Relaxed structures from a DFT study of these cases:
- tetrakis(dimethylamido)molybdenum adsorbed on a full inhibitor layer of acetic acid (bound by AcOH + OH* → C2H3O2* + H2O; 3.4 per nm²) on amorphous SiO2 with 4.1 OH per nm²
- the reaction [C2H3O2]* + Mo(NMe2)4 → NMe2* + [C2H3O2]Mo(NMe2)3 (Mo(NMe2)4 = tetrakis(dimethylamido)molybdenum) at a full inhibitor layer of acetic acid (bound by AcOH + OH* → C2H3O2* + H2O; 3.4 per nm²) on amorphous SiO2 with 4.1 OH per nm²
- the reaction O-H* + Mo(NMe2)4 → O-Mo(NMe2)3* + HNMe2 (Mo(NMe2)4 = tetrakis(dimethylamido)molybdenum) at a full inhibitor layer of acetic acid (bound by AcOH + OH* → C2H3O2* + H2O; 3.4 per nm²) on amorphous SiO2 with 4.1 OH per nm²
- tetrakis(dimethylamido)molybdenum adsorbed on a full inhibitor layer of acetic acid (bound by AcOH + OH* → C2H3O2* + H2O; 3.4 per nm²), less one molecule per cell, on amorphous SiO2 with 4.1 OH per nm²
- the reaction O-H* + Mo(NMe2)4 → O-Mo(NMe2)3* + HNMe2 (Mo(NMe2)4 = tetrakis(dimethylamido)molybdenum) at a full inhibitor layer of acetic acid (bound by AcOH + OH* → C2H3O2* + H2O; 3.4 per nm²), less one molecule per cell, on amorphous SiO2 with 4.1 OH per nm²
- the reaction [C2H3O2]* + Mo(NMe2)4 → NMe2* + [C2H3O2]Mo(NMe2)3 (Mo(NMe2)4 = tetrakis(dimethylamido)molybdenum) at a full inhibitor layer of acetic acid (bound by AcOH + OH* → C2H3O2* + H2O; 3.4 per nm²), less one molecule per cell, on amorphous SiO2 with 4.1 OH per nm²

They can include metastable forms and reference structures, such as a clean host or a free molecule. Learned potentials proposed many of the starting structures, and made any amorphous part.

A slab (C18H46MoN4O65Si29), relaxed in r2SCAN+rVV10 with the first 34 atoms held:
163
Lattice="12.0481 0 0 -0.1842 12.0409 0 0 0 30" pbc="T T F"
H 6.495 8.504 6
H 1.397 2.37 6.221
H 5.891 4.253 6.189
H 11.44 11.547 6.236
O 0.269 11.591 6.618
O 0.771 2.226 6.933
O 8.161 3.645 7.092
H 10.633 4.226 7.212
Si 6.606 3.958 7.436
Si 6.571 8.685 7.449
Si 0.771 0.764 7.654
O 7.192 10.182 7.744
H 2.94 4.14 7.884
Si 9.444 3.98 8.027
O 5.941 2.668 8.148
O 7.549 7.546 8.092
O 5.076 8.57 8.086
O 2.237 0.405 8.21
O 6.488 5.182 8.481
O 9.145 0.083 8.704
O 11.695 0.874 8.784
O 9.067 5.368 8.81
O 3.884 10.753 8.875
O 9.703 2.679 8.951
Si 7.654 6.183 8.968
Si 7.948 10.878 9.001
Si 3.326 0.06 9.346
Si 10.2 1.178 9.301
Si 4.285 9.267 9.312
O 8.806 9.659 9.647
O 2.968 8.441 9.835
O 6.863 11.426 10.101
O 5.329 9.28 10.562
O 2.308 11.819 10.685
Si 3.009 4.301 9.333
O 2.998 5.894 9.483
O 4.471 1.165 9.659
Si 5.358 2.517 9.657
O 4.379 3.748 9.991
O 1.8 3.591 10.153
O 7.309 6.46 10.513
Si 2.845 7.029 10.594
O 6.555 2.634 10.757
O 10.343 1.1 10.909
Si 9.209 9.488 11.213
O 1.409 6.782 11.321
O 10.687 10.031 11.482
O 11.759 3.266 11.601
O 4.134 7.041 11.592
Si 1.336 3.31 11.682
O 9.032 7.97 11.713
Si 7.107 11.483 11.712
O 9.058 3.18 11.786
Si 10.469 2.359 11.923
Si 7.69 7.091 11.941
Si 4.981 8.406 11.931
Si 7.603 2.455 11.973
Si 2.002 0.286 12.137
O 7.927 0.876 12.075
O 8.183 10.365 12.088
O 2 1.925 12.224
O 0.29 11.869 12.296
O 6.426 7.954 12.509
O 1.76 4.571 12.649
O 5.871 11.275 12.735
Si 1.197 6.107 12.792
Si 11.413 10.656 12.786
O 4.004 9.249 12.894
O 8.032 5.931 12.998
O 2.745 11.586 13.231
O 0.253 9.425 13.336
O 7.049 2.867 13.437
O 10.691 1.877 13.456
O 11.761 6.002 13.454
H 5.622 5.279 13.629
O 1.913 7.213 13.753
O 10.29 11.294 13.811
Si 3.356 10.275 13.976
H 9.748 3.965 14.334
H 4.16 5.966 14.41
Si 1.122 8.521 14.368
Si 5.894 11.367 14.379
Si 10.18 0.716 14.459
Si 8.515 5.817 14.54
H 3.068 3.232 14.582
C 5.164 5.584 14.572
O 6.13 0.867 14.803
Si 7.277 1.993 14.801
O 9.724 6.857 14.836
O 8.678 1.161 14.861
H 0.351 3.781 14.949
O 9.02 4.303 14.865
O 2.281 9.496 14.908
O 7.188 10.482 14.885
Si 11.308 6.504 14.967
O 4.528 10.769 14.954
O 0.855 0.035 15.199
H 5.128 4.707 15.219
C 5.995 6.614 15.25
H 2.473 1.705 15.305
H 4.19 2.047 15.273
C 3.205 2.507 15.383
O 0.022 7.902 15.381
O 7.287 6.21 15.52
O 5.632 7.698 15.609
H 9.368 9.477 15.716
O 10.92 0.748 15.944
C 11.976 3.951 15.941
C 0.134 0.29 16.135
O 6.939 2.96 16.053
H 11.092 3.31 16.06
N 11.65 5.345 16.137
C 7.525 10.439 16.209
H 8.142 8.45 16.437
C 8.596 9.443 16.484
C 3.129 3.17 16.713
H 0.663 3.632 16.687
O 3.366 4.435 16.812
O 6.983 11.145 17.021
H 9.274 2.28 17.263
C 7.363 3.224 17.326
H 2.928 7.829 17.364
C 11.128 5.621 17.473
H 9.009 9.608 17.476
C 0.524 0.145 17.564
H 10.942 6.69 17.6
H 1.415 0.756 17.737
H 10.182 5.089 17.652
H 0.627 11.147 17.733
H 7.975 1.244 17.832
O 2.865 2.56 17.777
C 8.369 2.263 17.873
O 6.905 4.165 17.906
H 5.192 7.513 17.916
H 11.772 0.431 18.241
H 11.86 5.312 18.226
H 1.643 7.011 18.287
C 2.641 7.45 18.354
N 3.598 6.458 18.83
H 8.608 2.536 18.897
Mo 3.181 4.596 18.885
C 4.952 7.006 18.855
H 5.676 6.209 19.019
H 2.6 8.309 19.037
H 4.489 1.882 19.244
H 0.994 2.523 19.165
H 11.639 3.471 19.698
H 5.043 7.745 19.663
N 1.449 4.472 19.774
C 0.655 3.261 19.888
H 6.016 2.379 19.997
C 4.921 2.428 20.079
N 4.488 3.814 20.065
H -0.01 5.719 20.654
H 1.654 6.337 20.725
C 1.045 5.435 20.789
H 0.723 2.826 20.896
H 4.641 1.927 21.018
H 6.148 4.589 21.108
C 5.053 4.539 21.193
H 4.665 5.557 21.23
H 1.14 5.022 21.803
H 4.816 4.042 22.144

A slab (C10H25NO63Si29), relaxed in r2SCAN+rVV10 with the first 34 atoms held:
128
Lattice="12.0481 0 0 -0.1842 12.0409 0 0 0 30" pbc="T T F"
H 6.495 8.504 6
H 1.397 2.37 6.221
H 5.891 4.253 6.189
H 11.44 11.547 6.235
O 0.269 11.591 6.618
O 0.771 2.226 6.933
O 8.161 3.645 7.092
H 10.633 4.226 7.212
Si 6.606 3.958 7.436
Si 6.571 8.685 7.449
Si 0.771 0.764 7.654
O 7.192 10.182 7.744
H 2.94 4.14 7.884
Si 9.444 3.98 8.027
O 5.941 2.668 8.148
O 7.549 7.546 8.092
O 5.076 8.57 8.086
O 2.237 0.405 8.21
O 6.488 5.182 8.481
O 9.145 0.083 8.704
O 11.695 0.874 8.784
O 9.067 5.368 8.81
O 3.884 10.753 8.875
O 9.703 2.679 8.951
Si 7.654 6.183 8.968
Si 7.948 10.878 9.001
Si 3.326 0.06 9.346
Si 10.2 1.178 9.301
Si 4.285 9.267 9.312
O 8.806 9.659 9.647
O 2.968 8.441 9.835
O 6.863 11.426 10.101
O 5.329 9.28 10.562
O 2.308 11.819 10.685
Si 3.012 4.3 9.333
O 3.007 5.893 9.477
O 4.475 1.163 9.661
Si 5.36 2.516 9.658
O 4.382 3.746 9.992
O 1.804 3.594 10.157
O 7.322 6.452 10.523
Si 2.849 7.027 10.588
O 6.56 2.637 10.76
O 10.33 1.086 10.906
Si 9.208 9.485 11.213
O 1.409 6.794 11.303
O 10.686 10.03 11.478
O 11.757 3.248 11.59
O 4.136 7.035 11.589
Si 1.334 3.311 11.684
O 9.029 7.97 11.721
Si 7.101 11.472 11.712
O 9.067 3.166 11.836
Si 10.484 2.329 11.928
Si 4.975 8.404 11.928
Si 7.6 2.437 11.979
Si 7.684 7.097 11.954
Si 2.006 0.289 12.139
O 7.924 0.864 12.068
O 8.185 10.363 12.091
O 2 1.927 12.226
O 0.297 11.859 12.296
O 6.419 7.962 12.508
O 1.726 4.581 12.647
O 5.867 11.273 12.738
Si 1.172 6.12 12.768
Si 11.428 10.639 12.779
O 3.994 9.241 12.892
O 8.011 5.968 13.048
O 2.752 11.584 13.228
O 0.273 9.406 13.31
O 10.715 1.817 13.437
O 11.71 6.083 13.373
O 7.069 2.847 13.454
O 1.912 7.197 13.75
H 9.252 3.852 13.765
O 10.338 11.254 13.849
Si 3.353 10.272 13.972
H 5.358 5 14.154
Si 1.126 8.51 14.36
Si 5.892 11.356 14.384
Si 10.205 0.685 14.466
H 11.936 3.721 14.614
O 9.214 4.263 14.638
Si 8.566 5.752 14.555
O 6.123 0.854 14.823
O 8.686 1.095 14.836
Si 7.296 1.948 14.808
H 4.099 6.004 14.94
Si 11.35 6.482 14.944
O 2.273 9.498 14.905
O 7.189 10.469 14.875
O 9.749 6.783 14.954
O 4.529 10.746 14.954
C 5.059 5.511 15.073
O 0.961 0.348 15.196
O 0.022 7.901 15.375
C 6.099 6.508 15.453
O 7.35 5.947 15.606
C 0.04 3.902 15.675
O 5.925 7.675 15.659
H 9.407 9.502 15.658
O 10.942 0.78 15.947
H 1.04 3.539 15.945
H 5.012 4.749 15.855
O 7.05 2.95 16.047
N 11.965 5.31 15.985
C 0.221 0.55 16.124
H 11.342 3.311 16.22
C 7.564 10.442 16.188
H 8.212 8.466 16.414
C 8.654 9.464 16.443
O 7.036 11.151 17.008
H 9.305 2.303 17.322
C 7.317 3.067 17.384
C 0.118 5.594 17.397
H 9.09 9.642 17.423
C 0.614 0.591 17.563
H 0.025 6.661 17.596
H 1.674 0.384 17.664
H 1.12 5.28 17.71
H 8.085 1.118 17.757
C 8.387 2.159 17.895
H 0.377 1.574 17.973
O 6.705 3.868 18.027
H 11.432 5.061 18.016
H -0.157 11.903 18.124
H 8.558 2.359 18.948

A slab (C16H44MoN4O64Si29), relaxed in r2SCAN+rVV10 with the first 34 atoms held:
158
Lattice="12.0481 0 0 -0.1842 12.0409 0 0 0 30" pbc="T T F"
H 6.495 8.504 6
H 1.397 2.37 6.221
H 5.891 4.253 6.189
H 11.44 11.547 6.235
O 0.269 11.591 6.618
O 0.771 2.226 6.933
O 8.161 3.645 7.092
H 10.633 4.226 7.212
Si 6.606 3.958 7.436
Si 6.571 8.685 7.449
Si 0.771 0.764 7.654
O 7.192 10.182 7.744
H 2.94 4.14 7.884
Si 9.444 3.98 8.027
O 5.941 2.668 8.148
O 7.549 7.546 8.092
O 5.076 8.57 8.086
O 2.237 0.405 8.21
O 6.488 5.182 8.481
O 9.145 0.083 8.704
O 11.695 0.874 8.784
O 9.067 5.368 8.81
O 3.884 10.753 8.875
O 9.703 2.679 8.951
Si 7.654 6.183 8.968
Si 7.948 10.878 9.001
Si 3.326 0.06 9.346
Si 10.2 1.178 9.301
Si 4.285 9.267 9.312
O 8.806 9.659 9.647
O 2.968 8.441 9.835
O 6.863 11.426 10.101
O 5.329 9.28 10.562
O 2.308 11.819 10.685
Si 3.007 4.304 9.329
O 3.001 5.9 9.461
O 4.468 1.166 9.659
Si 5.356 2.519 9.66
O 4.373 3.749 9.986
O 1.791 3.622 10.159
O 7.314 6.473 10.512
Si 2.846 7.024 10.578
O 6.536 2.639 10.773
O 10.334 1.092 10.911
Si 9.201 9.501 11.22
O 1.4 6.791 11.293
O 10.667 10.077 11.501
O 11.738 3.254 11.566
O 4.137 7.023 11.578
Si 1.307 3.317 11.676
O 9.035 7.979 11.73
Si 7.096 11.488 11.715
O 9.038 3.18 11.764
Si 10.446 2.352 11.933
Si 7.7 7.086 11.946
Si 4.988 8.385 11.914
Si 7.59 2.458 11.988
Si 2.014 0.303 12.13
O 7.909 0.879 12.078
O 8.159 10.357 12.091
O 2.009 1.94 12.202
O 0.313 11.888 12.358
O 6.423 7.933 12.52
O 1.687 4.586 12.661
O 5.852 11.278 12.732
Si 1.151 6.129 12.758
Si 11.371 10.708 12.817
O 4 9.208 12.888
O 8.036 5.909 12.986
O 2.77 11.576 13.206
O 11.695 6.086 13.403
O 0.199 9.447 13.357
O 10.669 1.937 13.469
O 7.054 2.86 13.465
O 1.876 7.226 13.731
Si 3.371 10.264 13.943
O 10.321 11.374 13.855
H 4.933 6.164 14.187
H 9.843 3.82 14.294
Si 1.093 8.54 14.345
Si 5.904 11.361 14.379
Si 8.514 5.667 14.509
Si 10.287 0.801 14.605
H 1.722 0.782 14.781
O 6.131 0.85 14.832
Si 7.304 1.955 14.807
O 9.103 4.191 14.787
O 7.226 10.501 14.847
O 8.7 1.153 14.89
Si 11.231 6.559 14.913
O 9.637 6.798 14.874
O 2.267 9.508 14.878
O 4.544 10.715 14.937
H 1.182 2.427 15.04
H 2.929 2.06 15.057
C 4.943 6.523 15.219
C 1.933 1.7 15.346
H 2.158 4.835 15.303
H 4.324 7.409 15.328
O 0.017 7.88 15.379
O 7.193 5.757 15.46
C 6.339 6.824 15.643
H 9.091 9.064 15.699
O 5.006 3.406 15.84
H 4.55 5.699 15.817
O 11.109 0.882 15.929
O 11.459 5.39 16.009
O 6.723 7.844 16.137
O 7.143 2.823 16.212
C 7.549 10.467 16.172
C 1.78 4.869 16.332
H 9.64 10.62 16.328
C 0.349 4.487 16.393
C 8.876 9.843 16.424
H 0.42 10.986 16.455
C 5.97 3.396 16.564
H 1.931 5.888 16.704
N 1.854 1.429 16.759
O 11.968 3.415 16.833
H 2.859 11.712 16.812
H 2.368 4.15 16.903
H 3.93 1.184 16.968
O 6.829 10.958 17.005
C 2.995 0.68 17.243
H 9.67 2.405 17.177
H 8.9 9.447 17.437
H 11.439 9.889 17.402
C 0.196 10.631 17.46
Mo 0.116 1.548 17.662
H 9.193 0.15 17.795
C 6.02 3.997 17.932
H 1.081 10.114 17.856
H 6.842 4.711 17.988
N 9.922 2.088 18.112
H 5.076 4.486 18.158
H 2.952 0.582 18.328
N -0.161 11.753 18.319
H 7.962 1.292 18.354
C 9.009 0.99 18.455
H 6.211 3.215 18.669
H 10.297 4.081 18.657
H 0.547 4.316 18.895
C 9.744 3.221 19.028
H 8.686 3.49 19.122
N 0.802 2.274 19.376
H 10.473 10.636 19.403
H 9.189 0.682 19.484
H 2.147 3.897 19.531
C 1.069 3.682 19.607
C 11.365 11.253 19.576
H 10.131 2.95 20.011
H 0.048 10.614 20.095
H 11.277 0.032 20.238
H 1.429 0.469 20.272
C 1.366 1.529 20.491
H 0.756 3.981 20.617
H 2.384 1.888 20.701
H 0.787 1.668 21.417

A slab (C16H44MoN4O64Si29), relaxed in r2SCAN+rVV10 with the first 34 atoms held:
158
Lattice="12.0481 0 0 -0.1842 12.0409 0 0 0 30" pbc="T T F"
H 6.495 8.504 6
H 1.397 2.37 6.221
H 5.891 4.253 6.189
H 11.44 11.547 6.236
O 0.269 11.591 6.618
O 0.771 2.226 6.933
O 8.161 3.645 7.092
H 10.633 4.226 7.212
Si 6.606 3.958 7.436
Si 6.571 8.685 7.449
Si 0.771 0.764 7.654
O 7.192 10.182 7.744
H 2.94 4.14 7.884
Si 9.444 3.98 8.027
O 5.941 2.668 8.148
O 7.549 7.546 8.092
O 5.076 8.57 8.086
O 2.237 0.405 8.21
O 6.488 5.182 8.481
O 9.145 0.083 8.704
O 11.695 0.874 8.784
O 9.067 5.368 8.81
O 3.884 10.753 8.875
O 9.703 2.679 8.951
Si 7.654 6.183 8.968
Si 7.948 10.878 9.001
Si 3.326 0.06 9.346
Si 10.2 1.178 9.301
Si 4.285 9.267 9.312
O 8.806 9.659 9.647
O 2.968 8.441 9.835
O 6.863 11.426 10.101
O 5.329 9.28 10.562
O 2.308 11.819 10.685
Si 2.995 4.296 9.327
O 2.989 5.889 9.481
O 4.472 1.164 9.663
Si 5.349 2.524 9.656
O 4.365 3.748 9.986
O 1.783 3.563 10.117
O 7.312 6.462 10.521
Si 2.841 7.027 10.588
O 6.532 2.664 10.768
O 10.336 1.098 10.904
Si 9.199 9.483 11.218
O 1.412 6.8 11.317
O 10.684 10.012 11.485
O 11.739 3.277 11.57
O 4.134 7.042 11.588
Si 1.311 3.311 11.651
O 9.006 7.972 11.746
Si 7.105 11.49 11.712
O 9.047 3.179 11.753
Si 10.458 2.364 11.924
Si 4.972 8.407 11.922
Si 7.598 2.475 11.964
Si 7.668 7.082 11.962
Si 2.004 0.296 12.13
O 7.894 0.893 12.056
O 8.194 10.385 12.095
O 1.973 1.925 12.205
O 0.318 11.824 12.339
O 6.41 7.962 12.523
O 1.767 4.573 12.583
Si 1.23 6.1 12.785
Si 11.43 10.605 12.789
O 5.88 11.269 12.754
O 4.002 9.258 12.896
O 7.964 5.921 13.038
O 0.259 9.356 13.315
O 2.745 11.62 13.253
O 10.732 1.804 13.403
O 11.759 6.07 13.379
O 7.065 2.865 13.456
O 1.97 7.219 13.722
O 10.398 11.234 13.888
Si 3.35 10.292 13.965
H 5.339 4.987 14.172
Si 1.152 8.487 14.348
H 5.279 6.72 14.436
Si 5.888 11.381 14.393
Si 10.269 0.689 14.471
O 9.28 4.207 14.525
Si 8.582 5.66 14.504
O 8.696 1.004 14.74
Si 7.363 1.912 14.746
O 6.128 0.882 14.821
C 5.173 5.756 14.936
Si 11.296 6.505 14.885
O 9.71 6.784 14.861
O 2.264 9.52 14.895
O 7.139 10.457 14.943
O 4.52 10.767 14.96
H 4.168 5.655 15.343
H 9.528 3.852 15.403
O 1.586 4.896 15.379
O 0.07 7.825 15.373
O 7.481 5.833 15.689
H 9.444 9.594 15.778
O 11.067 0.812 15.87
O 11.529 5.309 16.014
C 6.181 5.612 16.018
O 7.304 2.79 16.131
C 0.671 4.669 16.134
C 7.583 10.511 16.232
H 4.715 8.112 16.273
H 8.212 8.488 16.34
H 4.465 3.559 16.358
H 10.706 1.473 16.475
H 2.344 7.116 16.52
C 8.63 9.485 16.497
H 0.72 2.682 16.82
H 3.272 2.364 16.864
O 9.371 2.956 16.965
O 7.154 11.312 17.024
H 4.97 2.104 17.243
C 8.179 2.785 17.155
C 4.196 2.88 17.164
O 5.955 5.34 17.186
C 0.721 3.687 17.252
C 4.758 8.075 17.374
H 9.001 9.582 17.513
C 2.52 7.242 17.596
H 5.795 7.922 17.678
H 4.445 9.068 17.727
H 1.677 3.813 17.768
H 11.924 3.792 17.926
N 3.913 7.044 17.924
H 2.177 8.248 17.877
H 1.894 6.512 18.117
N 3.999 3.597 18.413
H 7.508 6.479 18.439
H 7.081 1.57 18.46
C 7.543 2.562 18.474
H 6.741 3.293 18.623
Mo 4.551 5.458 18.894
H 2.643 2.168 19.235
H 8.283 2.625 19.266
C 3.621 2.635 19.439
H 8.294 5.212 19.394
C 7.558 6.03 19.427
H 4.351 1.812 19.485
H 1.825 4.357 19.941
N 6.253 5.576 19.864
H 7.946 6.777 20.133
H 3.58 3.101 20.423
N 3.338 5.745 20.4
H 1.237 5.932 20.495
C 2.024 5.174 20.63
H 2.803 7.722 20.939
H 4.521 7.321 21.12
H 7.035 4.141 21.22
C 6.354 5.005 21.203
C 3.509 6.929 21.227
H 5.378 4.682 21.561
H 1.921 4.793 21.657
H 6.756 5.744 21.91
H 3.333 6.703 22.288

A slab (C16H44MoN4O64Si29), relaxed in r2SCAN+rVV10 with the first 34 atoms held:
158
Lattice="12.0481 0 0 -0.1842 12.0409 0 0 0 30" pbc="T T F"
H 6.495 8.504 6
H 1.397 2.37 6.221
H 5.891 4.253 6.189
H 11.44 11.547 6.236
O 0.269 11.591 6.618
O 0.771 2.226 6.933
O 8.161 3.645 7.092
H 10.633 4.226 7.212
Si 6.606 3.958 7.436
Si 6.571 8.685 7.449
Si 0.771 0.764 7.654
O 7.192 10.182 7.744
H 2.94 4.14 7.884
Si 9.444 3.98 8.027
O 5.941 2.668 8.148
O 7.549 7.546 8.092
O 5.076 8.57 8.086
O 2.237 0.405 8.21
O 6.488 5.182 8.481
O 9.145 0.083 8.704
O 11.695 0.874 8.784
O 9.067 5.368 8.81
O 3.884 10.753 8.875
O 9.703 2.679 8.951
Si 7.654 6.183 8.968
Si 7.948 10.878 9.001
Si 3.326 0.06 9.346
Si 10.2 1.178 9.301
Si 4.285 9.267 9.312
O 8.806 9.659 9.647
O 2.968 8.441 9.835
O 6.863 11.426 10.101
O 5.329 9.28 10.562
O 2.308 11.819 10.685
Si 2.991 4.295 9.33
O 2.966 5.887 9.494
O 4.469 1.168 9.663
Si 5.349 2.527 9.657
O 4.367 3.755 9.984
O 1.788 3.554 10.127
O 7.308 6.468 10.512
Si 2.834 7.031 10.597
O 6.531 2.667 10.77
O 10.332 1.095 10.905
Si 9.21 9.495 11.215
O 1.406 6.813 11.339
O 10.693 10.024 11.491
O 11.739 3.269 11.569
O 4.136 7.04 11.586
Si 1.31 3.304 11.659
O 9.024 7.981 11.729
Si 7.104 11.489 11.713
O 9.047 3.178 11.759
Si 10.456 2.359 11.924
Si 7.689 7.091 11.942
Si 4.98 8.403 11.926
Si 7.596 2.477 11.968
Si 2.012 0.288 12.137
O 7.886 0.894 12.062
O 8.202 10.391 12.093
O 1.974 1.919 12.216
O 0.329 11.814 12.36
O 6.422 7.949 12.512
O 1.75 4.572 12.595
Si 1.208 6.097 12.798
Si 11.43 10.603 12.807
O 5.881 11.256 12.752
O 4.001 9.249 12.892
O 8.026 5.916 12.986
O 0.238 9.34 13.342
O 2.757 11.609 13.254
O 10.726 1.805 13.405
O 11.742 6.063 13.412
O 7.066 2.874 13.459
H 5.301 5.522 13.484
O 1.955 7.194 13.755
O 10.396 11.241 13.9
Si 3.36 10.277 13.97
Si 1.147 8.478 14.37
Si 5.89 11.375 14.392
Si 10.263 0.696 14.481
Si 8.539 5.701 14.499
O 9.203 4.239 14.622
C 5.082 5.51 14.556
Si 7.351 1.916 14.747
H 4.053 5.832 14.702
O 6.118 0.885 14.801
O 8.694 1.024 14.757
H 5.229 4.489 14.899
Si 11.269 6.516 14.912
O 9.683 6.806 14.884
O 2.264 9.513 14.896
O 7.16 10.484 14.943
O 4.526 10.76 14.964
C 6.019 6.449 15.239
O 0.074 7.815 15.406
H 9.457 3.901 15.503
O 1.481 4.763 15.456
O 7.266 5.913 15.496
O 5.771 7.572 15.574
H 9.37 9.492 15.81
O 11.063 0.831 15.879
O 11.456 5.338 16.07
O 7.253 2.767 16.156
C 0.556 4.638 16.223
C 7.557 10.515 16.246
H 8.075 8.49 16.44
H 10.682 1.479 16.486
H 3.266 7.473 16.464
C 8.564 9.461 16.543
H 4.154 4.34 16.785
O 9.311 2.928 17.018
O 7.113 11.32 17.028
H 0.736 2.715 17.075
H 3.183 2.898 17.073
C 8.116 2.748 17.184
H 4.934 2.796 17.212
H 2.519 6.113 17.317
C 4.073 3.448 17.405
C 0.545 3.736 17.413
C 2.946 7.106 17.448
H 5.041 8.762 17.6
H 8.95 9.587 17.551
H 2.166 7.788 17.818
H 11.651 3.784 17.951
H 6.892 6.491 18.019
H 1.378 4.016 18.065
N 4.084 7.039 18.348
H 6.958 1.541 18.45
C 7.469 2.505 18.497
H 8.09 5.324 18.618
C 4.673 8.358 18.551
H 6.711 3.273 18.689
N 3.963 3.835 18.801
C 7.387 6.118 18.915
H 3.939 9.07 18.953
H 5.513 8.296 19.246
H 8.214 2.505 19.287
H 7.993 6.934 19.336
H 2.84 2.149 19.403
H 4.586 1.934 19.537
Mo 4.491 5.568 19.53
C 3.776 2.669 19.654
N 6.404 5.66 19.883
H 1.789 4.759 20.445
H 3.728 2.969 20.702
H 7.744 4.356 20.899
C 7.032 5.172 21.096
C 2.052 5.455 21.243
N 3.461 5.803 21.16
H 1.398 6.336 21.165
H 7.595 5.973 21.596
H 6.274 4.805 21.792
H 4.886 7.013 22.107
H 1.829 4.968 22.203
C 3.839 6.727 22.216
H 3.226 7.64 22.203
H 3.712 6.264 23.205

A slab (C8H20O64Si29), relaxed in r2SCAN+rVV10 with the first 34 atoms held:
121
Lattice="12.0481 0 0 -0.1842 12.0409 0 0 0 27.5" pbc="T T F"
H 6.495 8.504 6
H 1.397 2.37 6.221
H 5.891 4.253 6.189
H 11.44 11.547 6.235
O 0.269 11.591 6.618
O 0.771 2.226 6.933
O 8.161 3.645 7.092
H 10.633 4.226 7.212
Si 6.606 3.958 7.436
Si 6.571 8.685 7.449
Si 0.771 0.764 7.654
O 7.192 10.182 7.743
H 2.94 4.14 7.884
Si 9.444 3.98 8.027
O 5.941 2.668 8.148
O 7.549 7.546 8.092
O 5.076 8.57 8.086
O 2.237 0.405 8.21
O 6.488 5.182 8.481
O 9.145 0.083 8.704
O 11.695 0.874 8.784
O 9.067 5.368 8.81
O 3.884 10.753 8.875
O 9.703 2.679 8.951
Si 7.654 6.183 8.968
Si 7.948 10.878 9
Si 3.326 0.06 9.347
Si 10.2 1.178 9.301
Si 4.285 9.267 9.312
O 8.806 9.659 9.647
O 2.968 8.441 9.835
O 6.863 11.426 10.101
O 5.329 9.28 10.562
O 2.308 11.819 10.685
Si 3 4.297 9.327
O 3.004 5.892 9.47
O 4.471 1.164 9.663
Si 5.351 2.522 9.655
O 4.368 3.748 9.988
O 1.79 3.575 10.128
O 7.313 6.46 10.522
Si 2.844 7.023 10.581
O 6.537 2.66 10.76
O 10.339 1.101 10.905
Si 9.201 9.484 11.218
O 1.411 6.78 11.299
O 10.685 10.012 11.494
O 11.741 3.28 11.569
O 4.133 7.039 11.585
Si 1.313 3.312 11.658
O 9.007 7.973 11.743
Si 7.106 11.49 11.712
O 9.046 3.181 11.758
Si 10.459 2.368 11.924
Si 4.971 8.406 11.92
Si 7.599 2.472 11.961
Si 7.669 7.085 11.961
Si 2.005 0.29 12.133
O 7.899 0.891 12.052
O 8.194 10.383 12.094
O 1.969 1.921 12.209
O 0.323 11.814 12.352
O 6.407 7.961 12.522
O 1.762 4.568 12.605
Si 1.227 6.102 12.776
Si 11.418 10.609 12.804
O 5.881 11.269 12.752
O 3.999 9.256 12.889
O 7.972 5.935 13.045
O 2.749 11.617 13.255
O 10.733 1.819 13.408
O 7.047 2.865 13.443
O 11.761 6.065 13.383
O 0.222 9.355 13.362
O 1.967 7.231 13.696
O 10.377 11.256 13.884
Si 3.354 10.285 13.966
H 5.618 4.798 14.071
H 5.159 6.478 14.28
Si 1.151 8.479 14.36
Si 5.89 11.382 14.392
Si 10.248 0.708 14.473
Si 8.557 5.7 14.529
O 9.203 4.221 14.569
O 8.679 1.039 14.734
Si 7.335 1.926 14.746
O 6.11 0.886 14.814
C 5.218 5.515 14.791
Si 11.304 6.489 14.893
O 9.722 6.788 14.88
O 2.267 9.513 14.895
O 7.152 10.481 14.948
O 4.529 10.752 14.957
H 4.226 5.217 15.119
H 9.509 3.882 15.429
O 0.103 7.787 15.4
O 1.623 4.99 15.476
O 7.437 5.937 15.691
H 9.442 9.568 15.71
O 11.03 0.826 15.882
O 11.511 5.256 15.99
C 6.124 5.648 15.971
O 7.213 2.813 16.128
C 0.674 4.665 16.148
C 7.642 10.573 16.222
H 8.217 8.545 16.433
H 10.617 1.443 16.501
C 8.677 9.535 16.487
H 0.66 2.627 16.657
O 9.28 2.915 16.992
O 7.257 11.41 16.997
O 5.787 5.565 17.118
C 8.073 2.902 17.16
C 0.686 3.588 17.179
H 9.117 9.689 17.468
H 1.623 3.634 17.73
H 11.877 3.651 17.844
H 6.741 3.902 18.435
C 7.39 3.023 18.47
H 6.752 2.15 18.616
H 8.118 3.109 19.27
